Relaxed surfaces of WMg3N4 (P2/c)

Miller indices refer to the conventional cell with roughly a = 5.2 Å, b = 6.1 Å, c = 5.2 Å, beta = 109.0°. A slab's termination, or an adsorbate's site, needn't be the most stable one. Unless it was free, the lattice is the bulk crystal's, which may come from another functional.

A (10-1) slab (12 Mg, 16 N and 4 W atoms), relaxed in r2SCAN:
32
Lattice="6.1293 0 0 0 6.154 0 0 0 21.4751" pbc="T T F"
N 4.036 0.612 7.322
N 0.608 4.043 7.334
Mg 2.395 2.32 7.403
Mg 5.401 2.259 7.463
N 3.865 3.878 7.488
Mg 2.258 5.389 7.473
N 0.828 0.784 7.646
W 5.181 5.206 7.666
W 0.92 0.976 9.549
N 5.314 5.346 9.542
N 2.271 2.268 9.616
Mg 0.743 3.88 9.59
Mg 3.867 0.758 9.676
N 5.487 2.166 9.684
Mg 3.749 3.803 9.708
N 2.184 5.48 9.763
N 0.836 0.674 11.712
Mg 5.401 2.351 11.767
N 3.662 3.988 11.791
Mg 5.282 5.396 11.799
N 3.835 0.808 11.933
Mg 2.277 2.274 11.885
N 0.75 3.886 11.859
W 2.1 5.178 11.926
W 3.968 0.948 13.809
N 2.192 5.37 13.829
Mg 0.762 0.765 14.002
N 5.285 2.276 13.987
Mg 3.748 3.894 14.012
N 2.412 2.111 14.141
Mg 0.625 3.834 14.072
N 5.113 5.542 14.153

A (10-1) slab with H added as an adsorbate (1 H, 12 Mg, 16 N and 4 W atoms, net moment 1 μB), relaxed in r2SCAN with the first 16 atoms held:
33
Lattice="6.1293 0 0 0 6.154 0 0 0 21.4751" pbc="T T F"
N 4.036 0.612 6.072
N 0.608 4.043 6.084
Mg 2.395 2.32 6.153
Mg 5.401 2.259 6.213
N 3.865 3.878 6.238
Mg 2.258 5.389 6.223
N 0.828 0.784 6.396
W 5.181 5.206 6.416
W 0.92 0.976 8.299
Mg 0.743 3.88 8.34
N 5.314 5.346 8.292
Mg 3.867 0.758 8.426
N 5.487 2.166 8.434
N 2.271 2.268 8.366
Mg 3.749 3.803 8.458
N 2.184 5.48 8.513
N 0.821 0.697 10.483
Mg 5.391 2.329 10.531
Mg 5.331 5.397 10.516
Mg 2.268 2.303 10.571
N 0.797 3.918 10.607
N 3.708 3.977 10.559
N 3.788 0.738 10.692
W 2.197 5.227 10.692
W 3.784 1.065 12.618
N 2.25 5.407 12.608
Mg 0.715 0.74 12.695
Mg 3.799 3.924 12.735
N 2.332 2.222 12.847
N 5.255 2.22 12.814
Mg 0.694 3.786 12.77
N 5.293 5.398 12.981
H 5.251 5.478 14.003

A (10-1) slab with H added as an adsorbate (1 H, 12 Mg, 16 N and 4 W atoms, net moment 1 μB), relaxed in r2SCAN with the first 16 atoms held:
33
Lattice="6.1293 0 0 0 6.154 0 0 0 21.4751" pbc="T T F"
N 4.036 0.612 6.072
N 0.608 4.043 6.084
Mg 2.395 2.32 6.153
Mg 5.401 2.259 6.213
N 3.865 3.878 6.238
Mg 2.258 5.389 6.223
N 0.828 0.784 6.396
W 5.181 5.206 6.416
W 0.92 0.976 8.299
Mg 0.743 3.88 8.34
N 5.314 5.346 8.292
Mg 3.867 0.758 8.426
N 5.487 2.166 8.434
N 2.271 2.268 8.366
Mg 3.749 3.803 8.458
N 2.184 5.48 8.513
N 0.864 0.702 10.5
Mg 5.438 2.387 10.501
Mg 5.327 5.389 10.523
N 3.851 0.812 10.626
Mg 2.26 2.322 10.641
N 0.758 3.923 10.608
N 3.672 4.01 10.577
W 2.192 5.269 10.585
W 4.016 0.959 12.519
Mg 0.748 0.751 12.725
N 5.308 2.28 12.707
Mg 3.685 3.84 12.771
Mg 0.479 3.896 12.771
N 2.036 5.186 12.819
N 2.45 1.98 12.915
N 5.038 5.519 12.913
H 2.437 5.637 13.646

A (10-1) slab (12 Mg, 16 N and 4 W atoms), relaxed in HSE06+D4 with the first 16 atoms held:
32
Lattice="6.1293 0 0 0 6.154 0 0 0 21.4751" pbc="T T F"
N 4.036 0.612 6.072
N 0.608 4.043 6.084
Mg 2.395 2.32 6.153
Mg 5.401 2.259 6.213
N 3.865 3.878 6.238
Mg 2.258 5.389 6.223
N 0.828 0.784 6.396
W 5.181 5.206 6.416
W 0.92 0.976 8.299
Mg 0.743 3.88 8.34
N 5.314 5.346 8.292
Mg 3.867 0.758 8.426
N 5.487 2.166 8.434
N 2.271 2.268 8.366
Mg 3.749 3.803 8.458
N 2.184 5.48 8.513
N 0.838 0.674 10.427
Mg 5.407 2.353 10.49
N 3.654 3.995 10.514
Mg 5.28 5.401 10.512
N 3.836 0.808 10.641
Mg 2.28 2.272 10.605
N 0.752 3.893 10.579
W 2.102 5.173 10.639
W 3.974 0.95 12.505
N 2.186 5.375 12.529
Mg 0.769 0.777 12.686
N 5.285 2.274 12.681
Mg 3.736 3.894 12.707
N 2.432 2.095 12.839
Mg 0.583 3.873 12.764
N 5.106 5.544 12.847

A (10-1) slab with H added as an adsorbate (1 H, 12 Mg, 16 N and 4 W atoms, net moment 1 μB), relaxed in HSE06+D4 with the first 16 atoms held:
33
Lattice="6.1293 0 0 0 6.154 0 0 0 21.4751" pbc="T T F"
N 4.036 0.612 6.072
N 0.608 4.043 6.084
Mg 2.395 2.32 6.153
Mg 5.401 2.259 6.213
N 3.865 3.878 6.238
Mg 2.258 5.389 6.223
N 0.828 0.784 6.396
W 5.181 5.206 6.416
W 0.92 0.976 8.299
Mg 0.743 3.88 8.34
N 5.314 5.346 8.292
Mg 3.867 0.758 8.426
N 5.487 2.166 8.434
N 2.271 2.268 8.366
Mg 3.749 3.803 8.458
N 2.184 5.48 8.513
N 0.816 0.694 10.438
Mg 2.268 2.295 10.538
Mg 5.387 2.324 10.502
N 3.7 3.978 10.527
Mg 5.326 5.401 10.494
N 3.78 0.729 10.647
N 0.801 3.922 10.574
W 2.198 5.212 10.643
N 2.254 5.427 12.543
Mg 0.71 0.741 12.621
W 3.776 1.072 12.566
Mg 0.686 3.782 12.71
Mg 3.796 3.928 12.676
N 2.329 2.223 12.791
N 5.247 2.217 12.753
N 5.287 5.398 12.907
H 5.269 5.482 13.926
